Relaxed structures from a DFT study of the reaction N-H* + N-Si(SiCl3)Cl2* → (N)2Si(SiCl3)Cl* + HCl (later ligand exchange; following N-H* + Si2Cl6 → N-Si(SiCl3)Cl2* + HCl; the grafted Si is bonded to one NH of the surface; SiCl3 = trichlorosilyl) on β-Si3N4(0001) with 6.0 NH2 and 6.0 NH per nm²

They can include metastable forms and reference structures, such as a clean host or a free molecule. Learned potentials proposed many of the starting structures, and made any amorphous part.

A slab (Cl5H44N69Si47), relaxed in r2SCAN+rVV10 with the first 60 atoms held:
165
Lattice="13.1581 0 0 -6.5791 11.3953 0 0 0 25" pbc="T T F"
H 10.907 0.976 6
H 6.859 1.361 6
H 1.971 1.461 6
H 4.328 4.775 6
H 0.28 5.159 6
H 8.55 5.26 6
H -2.251 8.573 6
H 6.859 8.958 6
H 1.971 9.058 6
H 4.546 1.866 6.36
H -0.657 2.727 6.36
H 9.269 3.005 6.359
H -2.033 5.664 6.36
H 5.922 6.525 6.36
H 2.689 6.803 6.359
H 4.546 9.463 6.36
H -0.657 10.323 6.36
H -3.89 10.602 6.359
N 8.772 0 7.197
Si 10.487 0.212 7.197
Si 7.731 1.379 7.197
Si 1.52 2.207 7.197
N -0.203 2.392 7.197
N 4.609 2.426 7.197
N 8.752 2.779 7.197
N 2.193 3.798 7.197
Si 3.908 4.011 7.197
Si 1.152 5.177 7.197
Si 8.099 6.006 7.197
N -1.97 6.225 7.197
N 6.376 6.191 7.197
N 2.173 6.577 7.197
N -4.386 7.597 7.197
Si -2.672 7.809 7.197
Si 7.731 8.975 7.197
Si 1.52 9.804 7.197
N -0.203 9.989 7.197
N 4.609 10.023 7.197
N -4.406 10.375 7.197
N 4.386 0 8.649
N 10.985 1.02 8.649
N 1.97 1.372 8.649
N 6.783 1.406 8.649
Si 5.059 1.591 8.649
Si -1.152 2.42 8.649
Si 9.251 3.586 8.649
N -2.193 3.799 8.649
N 4.406 4.818 8.649
N 0.203 5.205 8.649
N 8.549 5.171 8.649
Si -1.52 5.389 8.649
Si 5.427 6.218 8.649
Si 2.672 7.384 8.649
N 4.386 7.597 8.649
N -2.173 8.617 8.649
N 1.97 8.969 8.649
N 6.782 9.003 8.649
Si 5.059 9.188 8.649
Si -1.152 10.017 8.649
Si -3.908 11.183 8.649
Si 10.492 0.201 10.102
Si 7.738 1.39 10.104
Si 1.505 2.209 10.101
N -0.22 2.393 10.094
N 4.619 2.414 10.095
N 8.762 2.79 10.094
N 2.192 3.801 10.128
Si 3.913 3.998 10.101
Si 1.157 5.19 10.102
Si 8.086 6.006 10.102
N -1.962 6.212 10.093
N 6.361 6.19 10.093
N 2.181 6.592 10.096
N -4.386 7.597 10.128
Si -2.665 7.797 10.1
Si 7.739 8.988 10.1
Si 1.505 9.802 10.106
N -0.218 9.986 10.096
N 4.612 10.008 10.095
N -4.399 10.39 10.093
N 2.192 11.392 10.136
N 4.385 0.002 11.642
N 10.991 1 11.556
N 1.954 1.38 11.554
N 6.797 1.42 11.559
Si 5.078 1.586 11.556
Si -1.164 2.409 11.556
Si 9.246 3.602 11.557
N -2.193 3.8 11.647
N 4.41 4.801 11.554
N 0.216 5.233 11.558
N 8.527 5.173 11.556
Si -1.507 5.389 11.558
Si 5.418 6.203 11.554
Si 2.674 7.397 11.553
N 4.388 7.596 11.648
N -2.169 8.601 11.552
N 1.943 8.966 11.574
N 6.793 9.018 11.552
Si 5.077 9.183 11.554
Si -1.169 10.007 11.555
Si -3.913 11.203 11.553
N -0.151 2.433 12.931
N 4.567 2.449 12.938
N 8.756 2.723 12.938
N 6.419 6.219 12.938
N -2.026 6.257 12.935
N -0.167 10.033 12.94
N 4.555 10.049 12.933
N -4.406 10.328 12.931
Si 10.479 0.233 13.025
Si 7.72 1.368 13.03
Si 1.541 2.213 13.019
Si 3.903 4.018 13.017
Si 1.141 5.159 13.022
Si 8.113 6.007 13.02
N 2.202 6.52 12.956
Si -2.694 7.829 13.014
Si 7.724 8.967 13.013
Si 1.521 9.827 13.021
N 8.773 0 13.193
N 2.197 3.804 13.177
N 8.762 7.598 13.17
H 4.154 1.818 13.625
H 9.509 2.684 13.625
H -0.493 3.106 13.616
H -2.442 5.625 13.619
H 3.019 6.353 13.554
H 6.077 6.894 13.621
H -3.651 10.276 13.615
H -0.513 10.711 13.62
H 4.247 9.418 13.665
H 1.894 7.876 14.129
N 10.938 1.143 14.41
N 6.727 1.287 14.436
N 2.104 1.386 14.425
N 4.332 4.939 14.41
N 0.133 5.106 14.417
N 8.677 5.181 14.427
N -2.278 8.75 14.407
N 1.955 8.872 14.432
N 6.734 8.91 14.426
H 11.917 1.365 14.516
H -0.545 5.847 14.53
H 1.802 0.433 14.566
H 6.057 2.026 14.591
H 8.367 4.232 14.575
H 5.305 5.159 14.561
H -1.304 8.957 14.564
H 6.118 9.69 14.606
H 10.527 0.832 15.277
H 7.214 1.037 15.286
H 2.06 1.921 15.28
H 3.87 4.675 15.269
H 0.622 4.927 15.282
H 8.643 5.719 15.281
H -2.713 8.439 15.264
H 7.233 8.65 15.266
Si 1.826 9.05 16.09
Cl 5 7.423 16.829
Cl 2.461 10.895 16.754
Cl -0.071 8.843 16.893
Cl 2.257 5.626 17.31
Si 3.041 7.527 17.388
Cl 2.951 8.13 19.334

A slab (Cl5H44N69Si47), relaxed in r2SCAN+rVV10 with the first 60 atoms held:
165
Lattice="13.1581 0 0 -6.5791 11.3953 0 0 0 25" pbc="T T F"
H 10.907 0.976 6
H 6.859 1.361 6
H 1.971 1.461 6
H 4.328 4.775 6
H 0.28 5.159 6
H 8.55 5.26 6
H -2.251 8.573 6
H 6.859 8.958 6
H 1.971 9.058 6
H 4.546 1.866 6.36
H -0.657 2.727 6.36
H 9.269 3.005 6.359
H -2.033 5.664 6.36
H 5.922 6.525 6.36
H 2.689 6.803 6.359
H 4.546 9.463 6.36
H -0.657 10.323 6.36
H -3.89 10.602 6.359
N 8.772 0 7.197
Si 10.487 0.212 7.197
Si 7.731 1.379 7.197
Si 1.52 2.207 7.197
N -0.203 2.392 7.197
N 4.609 2.426 7.197
N 8.752 2.779 7.197
N 2.193 3.798 7.197
Si 3.908 4.011 7.197
Si 1.152 5.177 7.197
Si 8.099 6.006 7.197
N -1.97 6.225 7.197
N 6.376 6.191 7.197
N 2.173 6.577 7.197
N -4.386 7.597 7.197
Si -2.672 7.809 7.197
Si 7.731 8.975 7.197
Si 1.52 9.804 7.197
N -0.203 9.989 7.197
N 4.609 10.023 7.197
N -4.406 10.375 7.197
N 4.386 0 8.649
N 10.985 1.02 8.649
N 1.97 1.372 8.649
N 6.783 1.406 8.649
Si 5.059 1.591 8.649
Si -1.152 2.42 8.649
Si 9.251 3.586 8.649
N -2.193 3.799 8.649
N 4.406 4.818 8.649
N 0.203 5.205 8.649
N 8.549 5.171 8.649
Si -1.52 5.389 8.649
Si 5.427 6.218 8.649
Si 2.672 7.384 8.649
N 4.386 7.597 8.649
N -2.173 8.617 8.649
N 1.97 8.969 8.649
N 6.782 9.003 8.649
Si 5.059 9.188 8.649
Si -1.152 10.017 8.649
Si -3.908 11.183 8.649
Si 10.492 0.201 10.104
Si 7.738 1.391 10.103
Si 1.505 2.208 10.102
N -0.22 2.389 10.095
N 4.618 2.415 10.093
N 8.762 2.79 10.093
N 2.192 3.799 10.129
Si 3.913 3.999 10.101
Si 1.158 5.189 10.101
Si 8.086 6.006 10.102
N -1.962 6.212 10.093
N 6.361 6.191 10.094
N 2.181 6.593 10.096
N -4.385 7.597 10.129
Si -2.664 7.797 10.102
Si 7.739 8.986 10.101
Si 1.504 9.802 10.106
N -0.219 9.988 10.095
N 4.614 10.008 10.096
N -4.399 10.389 10.093
N 2.192 11.392 10.139
N 4.383 0.003 11.642
N 10.985 1 11.56
N 1.95 1.378 11.555
N 6.796 1.423 11.556
Si 5.075 1.587 11.553
Si -1.164 2.406 11.557
Si 9.249 3.601 11.554
N -2.191 3.798 11.643
N 4.407 4.803 11.554
N 0.216 5.225 11.555
N 8.531 5.172 11.554
Si -1.506 5.385 11.554
Si 5.419 6.205 11.556
Si 2.672 7.4 11.554
N -2.165 8.599 11.556
N 1.942 8.971 11.573
N 6.797 9.014 11.554
Si 5.079 9.185 11.556
Si -1.169 10.009 11.555
Si -3.914 11.201 11.554
N 4.388 7.597 11.653
N -0.156 2.421 12.935
N 4.553 2.45 12.932
N 8.765 2.721 12.933
N -2.018 6.249 12.934
N 6.425 6.215 12.936
N -0.165 10.044 12.937
N 4.562 10.057 12.933
N -4.404 10.322 12.934
Si 10.48 0.236 13.035
Si 7.719 1.374 13.025
Si 1.537 2.208 13.02
Si 3.897 4.022 13.016
Si 1.135 5.152 13.02
Si 8.12 6.003 13.019
N 2.189 6.516 12.951
Si -2.681 7.822 13.019
Si 7.73 8.958 13.016
Si 1.521 9.831 13.023
N 8.772 0.003 13.217
N 2.192 3.8 13.177
N -4.385 7.592 13.175
H 4.131 1.818 13.612
H 9.517 2.681 13.62
H -0.5 3.089 13.625
H -2.429 5.617 13.62
H 2.994 6.371 13.569
H 6.084 6.89 13.619
H -3.651 10.282 13.62
H -0.512 10.717 13.622
H 4.292 9.427 13.681
H 1.814 7.862 14.099
N 10.921 1.141 14.431
N 6.702 1.328 14.411
N 2.103 1.381 14.425
N 4.326 4.943 14.412
N 0.131 5.088 14.419
N 8.681 5.173 14.425
N -2.244 8.724 14.421
N 1.922 8.851 14.41
N 6.736 8.888 14.422
H 6.009 2.058 14.489
H -0.53 5.842 14.544
H 1.793 0.432 14.571
H 11.9 1.344 14.571
H 8.369 4.224 14.572
H 5.302 5.15 14.567
H -1.269 8.943 14.565
H 6.119 9.662 14.617
H 10.481 0.838 15.29
H 7.193 1.203 15.284
H 2.061 1.919 15.279
H 3.856 4.686 15.268
H 0.639 4.918 15.276
H 8.651 5.71 15.28
H -2.681 8.425 15.281
H 7.204 8.584 15.264
Si 2.246 8.95 16.043
Cl 4.185 9.502 16.524
Cl 1.97 7.074 16.855
Cl -0.928 10.503 17.027
Cl 8.431 0.889 17.416
Si 1.061 10.384 17.47
Cl 1.263 9.715 19.386

A slab (Cl5H44N69Si47), relaxed in r2SCAN+rVV10 with the first 60 atoms held:
165
Lattice="13.1581 0 0 -6.5791 11.3953 0 0 0 25" pbc="T T F"
H 10.907 0.976 6
H 6.859 1.361 6
H 1.971 1.461 6
H 4.328 4.775 6
H 0.28 5.159 6
H 8.55 5.26 6
H -2.251 8.573 6
H 6.859 8.958 6
H 1.971 9.058 6
H 4.546 1.866 6.36
H -0.657 2.727 6.36
H 9.268 3.005 6.359
H -2.033 5.664 6.36
H 5.922 6.525 6.36
H 2.69 6.803 6.359
H 4.546 9.463 6.36
H -0.657 10.323 6.36
H -3.89 10.602 6.359
N 8.772 0 7.197
Si 10.487 0.212 7.197
Si 7.731 1.378 7.197
Si 1.52 2.207 7.197
N -0.203 2.392 7.197
N 4.609 2.426 7.197
N 8.752 2.779 7.197
N 2.193 3.798 7.197
Si 3.908 4.011 7.197
Si 1.152 5.177 7.197
Si 8.099 6.006 7.197
N -1.97 6.225 7.197
N 6.376 6.19 7.197
N 2.173 6.577 7.197
N -4.386 7.597 7.197
Si -2.672 7.809 7.197
Si 7.731 8.975 7.197
Si 1.52 9.804 7.197
N -0.203 9.989 7.197
N 4.609 10.023 7.197
N -4.406 10.375 7.197
N 4.386 0 8.649
N 10.985 1.02 8.649
N 1.97 1.372 8.649
N 6.782 1.406 8.649
Si 5.059 1.591 8.649
Si -1.152 2.42 8.649
Si 9.251 3.586 8.649
N -2.193 3.798 8.649
N 4.406 4.818 8.649
N 0.203 5.205 8.649
N 8.549 5.171 8.649
Si -1.52 5.39 8.649
Si 5.427 6.218 8.649
Si 2.672 7.384 8.649
N 4.386 7.597 8.649
N -2.173 8.617 8.649
N 1.97 8.969 8.649
N 6.782 9.003 8.649
Si 5.059 9.188 8.649
Si -1.152 10.017 8.649
Si -3.908 11.183 8.649
Si 10.492 0.201 10.103
Si 7.738 1.39 10.104
Si 1.505 2.209 10.102
N -0.22 2.393 10.094
N 4.618 2.414 10.095
N 8.761 2.79 10.095
N 2.192 3.801 10.129
Si 3.913 3.998 10.101
Si 1.157 5.189 10.103
Si 8.086 6.006 10.102
N -1.963 6.212 10.094
N 6.36 6.19 10.094
N 2.181 6.591 10.096
N -4.386 7.597 10.128
Si -2.666 7.797 10.1
Si 7.739 8.988 10.101
Si 1.505 9.802 10.106
N -0.219 9.986 10.096
N 4.612 10.008 10.096
N -4.4 10.39 10.093
N 2.192 11.392 10.136
N 4.385 0.002 11.643
N 10.99 1 11.556
N 1.954 1.381 11.554
N 6.797 1.419 11.56
Si 5.078 1.587 11.556
Si -1.164 2.409 11.557
Si 9.246 3.602 11.558
N -2.193 3.8 11.648
N 4.409 4.801 11.554
N 0.216 5.233 11.559
N 8.528 5.173 11.556
Si -1.507 5.389 11.558
Si 5.419 6.203 11.555
Si 2.674 7.397 11.553
N 4.388 7.596 11.648
N -2.17 8.601 11.552
N 1.942 8.966 11.574
N 6.793 9.018 11.552
Si 5.076 9.184 11.554
Si -1.169 10.007 11.555
Si -3.913 11.203 11.553
N -0.152 2.431 12.932
N 4.567 2.449 12.939
N 8.755 2.723 12.939
N 6.419 6.218 12.938
N -2.025 6.258 12.935
N -0.167 10.032 12.941
N 4.555 10.05 12.933
N -4.407 10.328 12.932
Si 10.479 0.233 13.026
Si 7.719 1.368 13.03
Si 1.54 2.212 13.02
Si 3.903 4.018 13.018
Si 1.141 5.159 13.023
Si 8.113 6.007 13.02
N 2.202 6.52 12.957
Si -2.694 7.83 13.014
Si 7.724 8.967 13.014
Si 1.521 9.827 13.021
N 8.772 -0.001 13.193
N 2.196 3.804 13.177
N 8.762 7.598 13.17
H 4.156 1.818 13.626
H 9.507 2.686 13.627
H -0.495 3.102 13.619
H -2.438 5.626 13.621
H 3.019 6.353 13.553
H 6.077 6.891 13.622
H -3.652 10.278 13.616
H -0.514 10.709 13.621
H 4.248 9.418 13.666
H 1.896 7.874 14.123
N 10.936 1.141 14.413
N 6.727 1.287 14.437
N 2.104 1.387 14.426
N 4.331 4.939 14.41
N 0.134 5.107 14.419
N 8.676 5.182 14.428
N -2.279 8.75 14.408
N 1.955 8.869 14.431
N 6.735 8.911 14.427
H 11.915 1.359 14.525
H -0.539 5.85 14.537
H 1.8 0.435 14.572
H 6.059 2.027 14.595
H 8.365 4.234 14.579
H 5.304 5.156 14.564
H -1.305 8.955 14.569
H 6.119 9.69 14.608
H 10.518 0.831 15.278
H 7.213 1.033 15.286
H 2.065 1.925 15.28
H 3.866 4.678 15.269
H 0.625 4.923 15.283
H 8.646 5.722 15.281
H -2.719 8.441 15.264
H 7.233 8.649 15.266
Si 1.826 9.04 16.088
Cl 5.011 7.423 16.828
Cl 2.44 10.892 16.756
Cl -0.068 8.804 16.892
Cl 2.272 5.623 17.312
Si 3.051 7.526 17.387
Cl 2.961 8.132 19.332

A slab (Cl5H44N69Si47), relaxed in r2SCAN+rVV10 with the first 60 atoms held:
165
Lattice="13.1581 0 0 -6.5791 11.3953 0 0 0 25" pbc="T T F"
H 10.907 0.976 6
H 6.859 1.361 6
H 1.971 1.461 6
H 4.328 4.775 6
H 0.28 5.159 6
H 8.55 5.26 6
H -2.251 8.573 6
H 6.859 8.958 6
H 1.971 9.058 6
H 4.546 1.866 6.36
H -0.657 2.727 6.36
H 9.269 3.005 6.359
H -2.033 5.664 6.36
H 5.922 6.525 6.36
H 2.689 6.803 6.359
H 4.546 9.463 6.36
H -0.657 10.323 6.36
H -3.89 10.602 6.359
N 8.772 0 7.197
Si 10.487 0.212 7.197
Si 7.731 1.379 7.197
Si 1.52 2.207 7.197
N -0.203 2.392 7.197
N 4.609 2.426 7.197
N 8.752 2.779 7.197
N 2.193 3.798 7.197
Si 3.908 4.011 7.197
Si 1.152 5.177 7.197
Si 8.099 6.006 7.197
N -1.97 6.225 7.197
N 6.376 6.191 7.197
N 2.173 6.577 7.197
N -4.386 7.597 7.197
Si -2.672 7.809 7.197
Si 7.731 8.975 7.197
Si 1.52 9.804 7.197
N -0.203 9.989 7.197
N 4.609 10.023 7.197
N -4.406 10.375 7.197
N 4.386 0 8.649
N 10.985 1.02 8.649
N 1.97 1.372 8.649
N 6.783 1.406 8.649
Si 5.059 1.591 8.649
Si -1.152 2.42 8.649
Si 9.251 3.586 8.649
N -2.193 3.799 8.649
N 4.406 4.818 8.649
N 0.203 5.205 8.649
N 8.549 5.171 8.649
Si -1.52 5.389 8.649
Si 5.427 6.218 8.649
Si 2.672 7.384 8.649
N 4.386 7.597 8.649
N -2.173 8.617 8.649
N 1.97 8.969 8.649
N 6.782 9.003 8.649
Si 5.059 9.188 8.649
Si -1.152 10.017 8.649
Si -3.908 11.183 8.649
Si 10.492 0.201 10.105
Si 7.739 1.39 10.102
Si 1.504 2.208 10.102
N -0.221 2.389 10.096
N 4.618 2.415 10.092
N 8.763 2.79 10.093
N 2.191 3.799 10.129
Si 3.913 3.998 10.099
Si 1.158 5.189 10.102
Si 8.087 6.006 10.102
N -1.961 6.211 10.094
N 6.361 6.19 10.093
N 2.181 6.593 10.097
N -4.385 7.597 10.129
Si -2.664 7.797 10.102
Si 7.74 8.987 10.101
Si 1.504 9.802 10.106
N -0.219 9.987 10.095
N 4.614 10.008 10.097
N -4.4 10.39 10.093
N 2.192 11.391 10.137
N 4.382 0.004 11.639
N 10.983 0.999 11.563
N 1.95 1.379 11.555
N 6.796 1.422 11.553
Si 5.076 1.587 11.552
Si -1.165 2.404 11.56
Si 9.25 3.6 11.554
N -2.19 3.798 11.648
N 4.407 4.804 11.551
N 0.217 5.228 11.556
N 8.533 5.173 11.554
Si -1.505 5.387 11.557
Si 5.42 6.204 11.554
Si 2.673 7.398 11.555
N -2.167 8.6 11.554
N 1.939 8.967 11.575
N 6.797 9.015 11.554
Si 5.08 9.184 11.555
Si -1.171 10.01 11.552
Si -3.914 11.203 11.553
N 4.389 7.597 11.652
N -0.158 2.415 12.939
N 4.556 2.452 12.928
N 8.76 2.72 12.932
N 6.427 6.218 12.933
N -2.016 6.255 12.936
N -0.171 10.04 12.936
N 4.559 10.053 12.933
N -4.404 10.326 12.934
Si 10.472 0.23 13.034
Si 7.715 1.372 13.025
Si 1.537 2.208 13.022
Si 3.898 4.021 13.012
Si 1.137 5.154 13.021
Si 8.122 6.006 13.018
N 2.195 6.517 12.956
Si -2.68 7.828 13.021
Si 7.731 8.961 13.016
Si 1.513 9.825 13.024
N 2.193 3.801 13.177
N -4.384 7.596 13.176
N 2.185 11.394 13.209
H 4.151 1.82 13.618
H 9.506 2.688 13.625
H -0.504 3.081 13.629
H -2.428 5.623 13.622
H 3.009 6.358 13.56
H 6.085 6.893 13.616
H -3.651 10.287 13.62
H -0.521 10.712 13.62
H 4.301 9.423 13.684
H 1.855 7.862 14.132
N 10.909 1.12 14.442
N 6.696 1.331 14.406
N 2.104 1.385 14.429
N 4.337 4.943 14.402
N 0.133 5.089 14.416
N 8.682 5.176 14.424
N -2.249 8.738 14.422
N 1.91 8.857 14.43
N 6.739 8.894 14.424
H 6.038 2.085 14.533
H 5.314 5.152 14.546
H 1.795 0.435 14.578
H 11.886 1.319 14.599
H 8.367 4.228 14.574
H -0.542 5.825 14.557
H -1.27 8.926 14.583
H 6.128 9.671 14.623
H 10.446 0.832 15.293
H 7.139 1.058 15.27
H 2.064 1.925 15.281
H 3.876 4.685 15.262
H 0.609 4.858 15.277
H 8.654 5.714 15.278
H -2.7 8.435 15.274
H 7.21 8.586 15.263
Si 2.204 9.076 16.056
Cl 4.205 9.175 16.568
Cl 1.376 10.79 16.843
Cl -0.634 7.136 17.231
Cl 2.306 5.604 17.288
Si 1.376 7.426 17.495
Cl 1.685 8.034 19.417

A slab (Cl4H43N69Si47), relaxed in r2SCAN+rVV10 with the first 60 atoms held:
163
Lattice="13.1581 0 0 -6.5791 11.3953 0 0 0 25" pbc="T T F"
H 10.907 0.976 6
H 6.859 1.361 6
H 1.971 1.461 6
H 4.328 4.775 6
H 0.28 5.159 6
H 8.55 5.26 6
H -2.251 8.573 6
H 6.859 8.958 6
H 1.971 9.058 6
H 4.546 1.866 6.36
H -0.657 2.727 6.36
H 9.269 3.005 6.359
H -2.033 5.664 6.36
H 5.922 6.525 6.36
H 2.689 6.803 6.359
H 4.546 9.463 6.36
H -0.657 10.323 6.36
H -3.89 10.602 6.359
N 8.772 0 7.197
Si 10.487 0.212 7.197
Si 7.731 1.379 7.197
Si 1.52 2.207 7.197
N -0.203 2.392 7.197
N 4.609 2.426 7.197
N 8.752 2.779 7.197
N 2.193 3.798 7.197
Si 3.908 4.011 7.197
Si 1.152 5.177 7.197
Si 8.099 6.006 7.197
N -1.97 6.225 7.197
N 6.376 6.191 7.197
N 2.173 6.577 7.197
N -4.386 7.597 7.197
Si -2.672 7.809 7.197
Si 7.731 8.975 7.197
Si 1.52 9.804 7.197
N -0.203 9.989 7.197
N 4.609 10.023 7.197
N -4.406 10.375 7.197
N 4.386 0 8.649
N 10.985 1.02 8.649
N 1.97 1.372 8.649
N 6.783 1.406 8.649
Si 5.059 1.591 8.649
Si -1.152 2.42 8.649
Si 9.251 3.586 8.649
N -2.193 3.799 8.649
N 4.406 4.818 8.649
N 0.203 5.205 8.649
N 8.549 5.171 8.649
Si -1.52 5.389 8.649
Si 5.427 6.218 8.649
Si 2.672 7.384 8.649
N 4.386 7.597 8.649
N -2.173 8.617 8.649
N 1.97 8.969 8.649
N 6.782 9.003 8.649
Si 5.059 9.188 8.649
Si -1.152 10.017 8.649
Si -3.908 11.183 8.649
N 8.78 0.001 10.106
Si 10.498 0.189 10.085
Si 7.744 1.387 10.094
Si 1.514 2.211 10.097
N -0.213 2.396 10.089
N 4.618 2.414 10.086
N 8.768 2.791 10.101
N 2.196 3.8 10.122
Si 3.916 3.999 10.105
Si 1.162 5.185 10.098
Si 8.084 6.013 10.103
N -1.968 6.213 10.093
N 6.356 6.193 10.102
N 2.181 6.59 10.095
N 8.762 7.607 10.133
Si -2.672 7.801 10.104
Si 7.722 8.996 10.121
Si 1.507 9.809 10.087
N -0.215 9.984 10.093
N 4.622 9.999 10.129
N -4.404 10.39 10.092
N 11.009 1.004 11.531
N 1.962 1.378 11.544
N 6.801 1.403 11.536
Si 5.086 1.574 11.533
Si -1.147 2.421 11.547
N 0.218 5.205 11.548
N 1.961 8.986 11.529
Si -3.892 11.208 11.538
Si 9.25 3.615 11.554
N -2.186 3.802 11.65
N 4.405 4.793 11.565
N 8.542 5.19 11.558
Si -1.498 5.391 11.552
Si 5.405 6.196 11.564
Si 2.655 7.404 11.555
N -2.161 8.59 11.558
N 6.789 9.039 11.605
Si 5.063 9.179 11.624
Si -1.153 9.99 11.56
N -2.174 11.384 11.625
N 4.378 7.591 11.674
Si 10.451 0.232 12.948
N -0.149 2.406 12.94
N 4.575 2.429 12.901
N 8.73 2.748 12.93
N 6.42 6.205 12.942
N -1.999 6.256 12.939
N 2.142 6.53 12.931
N -4.373 10.349 12.918
Si 7.701 1.388 13.014
Si 1.56 2.197 13.018
Si 3.905 3.985 13.034
Si 1.146 5.149 13.014
Si 8.113 6.021 13.02
Si -2.672 7.826 13.03
Si 1.54 9.824 12.986
N -0.152 9.979 12.958
N 8.768 0.035 13.09
Si 7.773 8.994 13.051
N 4.5 10.013 13.058
N 2.193 3.793 13.156
N -4.377 7.596 13.157
H 4.228 1.804 13.627
H -0.452 3.124 13.601
H -3.648 10.361 13.631
H -0.49 10.655 13.644
H -2.316 5.617 13.662
H 2.815 6.62 13.685
H 6.001 6.746 13.694
H 9.061 3.17 13.788
H 12.054 1.19 14.299
N 11.062 0.976 14.443
N 6.728 1.284 14.42
N 2.134 1.393 14.424
N 0.153 5.059 14.427
N -2.259 8.71 14.444
N 2.213 9.089 14.38
N 4.4 4.617 14.537
N 8.607 5.189 14.468
N 6.945 9.105 14.538
H 6.055 2.011 14.614
H -0.449 5.84 14.641
Si 3.892 9.392 14.59
H 1.792 0.472 14.652
H 10.621 1.865 14.66
H 5.322 5.002 14.653
H -1.299 8.918 14.664
H 7.989 4.472 14.823
H 1.815 8.244 14.76
H 6.751 10.005 14.95
H 3.74 5.056 15.156
H 8.853 5.81 15.227
H 7.221 0.996 15.255
H 2.18 1.972 15.252
H 0.624 4.725 15.257
H 7.103 8.422 15.26
H -2.816 8.543 15.269
Cl 4.494 7.583 15.431
Si 4.214 11.132 16.153
Cl 12.729 0.333 16.726
Cl 9.32 1.149 16.695
Cl 3.85 9.908 17.885

A slab (Cl4H43N69Si47), relaxed in r2SCAN+rVV10 with the first 60 atoms held:
163
Lattice="13.1581 0 0 -6.5791 11.3953 0 0 0 25" pbc="T T F"
H 10.907 0.976 6
H 6.859 1.361 6
H 1.971 1.461 6
H 4.328 4.775 6
H 0.28 5.159 6
H 8.55 5.26 6
H -2.251 8.573 6
H 6.859 8.958 6
H 1.971 9.058 6
H 4.546 1.866 6.36
H -0.657 2.727 6.36
H 9.268 3.005 6.359
H -2.033 5.664 6.36
H 5.922 6.525 6.36
H 2.69 6.803 6.359
H 4.546 9.463 6.36
H -0.657 10.323 6.36
H -3.89 10.602 6.359
N 8.772 0 7.197
Si 10.487 0.212 7.197
Si 7.731 1.378 7.197
Si 1.52 2.207 7.197
N -0.203 2.392 7.197
N 4.609 2.426 7.197
N 8.752 2.779 7.197
N 2.193 3.798 7.197
Si 3.908 4.011 7.197
Si 1.152 5.177 7.197
Si 8.099 6.006 7.197
N -1.97 6.225 7.197
N 6.376 6.19 7.197
N 2.173 6.577 7.197
N -4.386 7.597 7.197
Si -2.672 7.809 7.197
Si 7.731 8.975 7.197
Si 1.52 9.804 7.197
N -0.203 9.989 7.197
N 4.609 10.023 7.197
N -4.406 10.375 7.197
N 4.386 0 8.649
N 10.985 1.02 8.649
N 1.97 1.372 8.649
N 6.782 1.406 8.649
Si 5.059 1.591 8.649
Si -1.152 2.42 8.649
Si 9.251 3.586 8.649
N -2.193 3.798 8.649
N 4.406 4.818 8.649
N 0.203 5.205 8.649
N 8.549 5.171 8.649
Si -1.52 5.39 8.649
Si 5.427 6.218 8.649
Si 2.672 7.384 8.649
N 4.386 7.597 8.649
N -2.173 8.617 8.649
N 1.97 8.969 8.649
N 6.782 9.003 8.649
Si 5.059 9.188 8.649
Si -1.152 10.017 8.649
Si -3.908 11.183 8.649
Si 10.492 0.201 10.104
Si 7.741 1.39 10.099
Si 1.51 2.211 10.099
N -0.218 2.399 10.098
N 4.619 2.42 10.083
N 8.761 2.793 10.094
N 2.193 3.804 10.12
Si 3.916 4.002 10.11
Si 1.161 5.188 10.095
Si 8.079 6.01 10.102
N -1.959 6.21 10.095
N 6.352 6.19 10.103
N 2.184 6.594 10.124
N -4.387 7.598 10.122
Si -2.667 7.796 10.099
Si 7.737 8.988 10.103
Si 1.507 9.805 10.099
N -0.214 9.983 10.086
N 4.619 10.01 10.101
N -4.406 10.391 10.089
N 2.194 11.393 10.126
N 1.964 1.39 11.547
N 6.798 1.421 11.544
Si 5.077 1.566 11.523
N -2.157 8.588 11.549
Si -1.173 10.004 11.535
Si -3.913 11.208 11.542
N 10.972 1.011 11.56
Si -1.168 2.409 11.552
Si 9.24 3.612 11.551
N 10.961 3.802 11.647
N 4.396 4.802 11.577
N 0.222 5.214 11.557
N 8.531 5.186 11.555
Si -1.507 5.385 11.554
Si 5.409 6.202 11.572
Si 2.665 7.414 11.591
N 1.948 8.985 11.567
N 6.801 9.013 11.562
Si 5.085 9.186 11.563
N -2.197 11.385 11.599
N 4.382 7.601 11.665
N -0.145 2.407 12.92
N 4.552 2.407 12.883
N 8.738 2.745 12.932
N -0.176 10.059 12.91
N 4.579 10.068 12.939
N -4.395 10.338 12.922
Si 10.466 0.23 13.024
Si 7.702 1.39 13.023
Si 1.551 2.204 13.025
Si 1.192 5.148 12.986
Si 8.109 6.017 13.023
N -2.016 6.241 12.955
N 6.415 6.211 12.952
Si -2.676 7.837 13.022
Si 7.744 8.975 13.026
Si 1.506 9.85 13.003
Si 3.937 3.978 13.05
N 2.125 6.606 13.054
N 8.759 0.029 13.178
N 2.213 3.803 13.15
N -4.377 7.599 13.166
H 4.265 1.793 13.638
H -2.543 5.62 13.577
H -3.656 10.319 13.624
H -0.545 10.701 13.609
H 9.445 2.787 13.659
H 6.047 6.843 13.661
H 4.327 9.443 13.699
H -0.683 2.486 13.773
H -0.655 5.8 14.174
N 6.716 1.337 14.433
N 0.173 5.243 14.448
N 8.695 5.193 14.424
N -2.235 8.759 14.407
N 1.938 8.985 14.42
N 10.953 1.077 14.464
N 2.062 1.413 14.451
N 4.476 4.557 14.546
N 6.809 8.936 14.455
H 1.794 0.462 14.646
H 6.094 2.109 14.63
H 8.311 4.283 14.634
H 5.347 5.05 14.635
Si 2.291 7.338 14.614
H -1.25 8.932 14.551
H -0.185 4.335 14.731
H 6.141 9.653 14.682
H 11.892 0.898 14.797
H 10.31 0.965 15.237
H 2.152 9.563 15.222
H 7.165 1.007 15.274
H 2.155 1.98 15.282
H 3.829 4.79 15.28
H 8.756 5.759 15.259
H -2.642 8.414 15.266
H 7.222 8.529 15.279
Cl 4.196 7.451 15.483
Si 0.938 6.166 16.13
Cl -1.085 6.405 16.683
Cl 1.683 4.324 16.792
Cl 1.628 7.361 17.803
